Relaxed structures: MgAl2S4 on PtSe2

In the stack, the two sheets are strained by up to about 3% to share a cell.

The stack (Al14Mg7Pt7S28Se14), relaxed in r2SCAN+rVV10:
70
Lattice="9.7454 0 0 -4.8727 8.4397 0 0 0 29.1562" pbc="T T F"
Se 4.178 0.802 6.996
Se 0.699 2.009 6.995
Se 6.96 3.215 6.996
Se 3.48 4.421 6.995
Se 0 5.626 6.993
Se -3.482 6.831 6.994
Se 2.785 8.041 6.996
Pt 0.001 0 8.326
Pt 6.265 1.207 8.328
Pt 2.787 2.411 8.325
Pt -0.696 3.616 8.323
Pt 5.568 4.822 8.326
Pt 2.088 6.03 8.322
Pt -1.393 7.233 8.324
Se 1.397 4.021 9.643
Se 2.089 0.4 9.658
Se 8.358 1.605 9.656
Se 4.874 2.815 9.66
Se -2.091 5.22 9.651
Se 4.176 6.435 9.656
Se 0.69 7.637 9.651
S 0.308 0.17 13.162
S 3.79 1.373 13.162
S 7.269 2.585 13.165
S 1.002 3.785 13.18
S 4.487 4.989 13.164
S -1.776 6.205 13.172
S 1.708 7.402 13.171
Al 5.878 0.975 14.12
Al -0.389 2.177 14.122
Al 3.097 3.383 14.123
Al 6.575 4.592 14.122
Al 0.311 5.798 14.126
Al 3.792 7.001 14.122
Al -2.475 8.209 14.121
S 5.88 0.972 16.276
S -0.385 2.179 16.277
S 3.094 3.381 16.278
S 6.572 4.593 16.277
S 0.308 5.798 16.28
S 3.794 7.002 16.278
S -2.475 8.21 16.277
Mg 7.276 2.582 17.649
Mg 0.314 0.177 17.667
Mg 3.794 1.365 17.667
Mg 1.002 3.789 17.666
Mg 4.477 4.987 17.667
Mg -1.792 6.204 17.669
Mg 1.708 7.401 17.67
S 7.968 0.572 19.044
S 1.704 1.78 19.045
S 5.185 2.982 19.043
S -1.083 4.19 19.044
S 2.397 5.395 19.046
S 5.875 6.599 19.045
S -0.387 7.803 19.045
Al 7.968 0.572 21.199
Al 1.702 1.778 21.199
Al 5.184 2.984 21.198
Al -1.082 4.188 21.199
Al 2.398 5.395 21.2
Al 5.879 6.601 21.2
Al -0.387 7.806 21.2
S 0.31 0.17 22.152
S 3.791 1.376 22.152
S 7.272 2.582 22.152
S 1.007 3.786 22.152
S 4.486 4.993 22.152
S -1.778 6.198 22.153
S 1.702 7.405 22.152
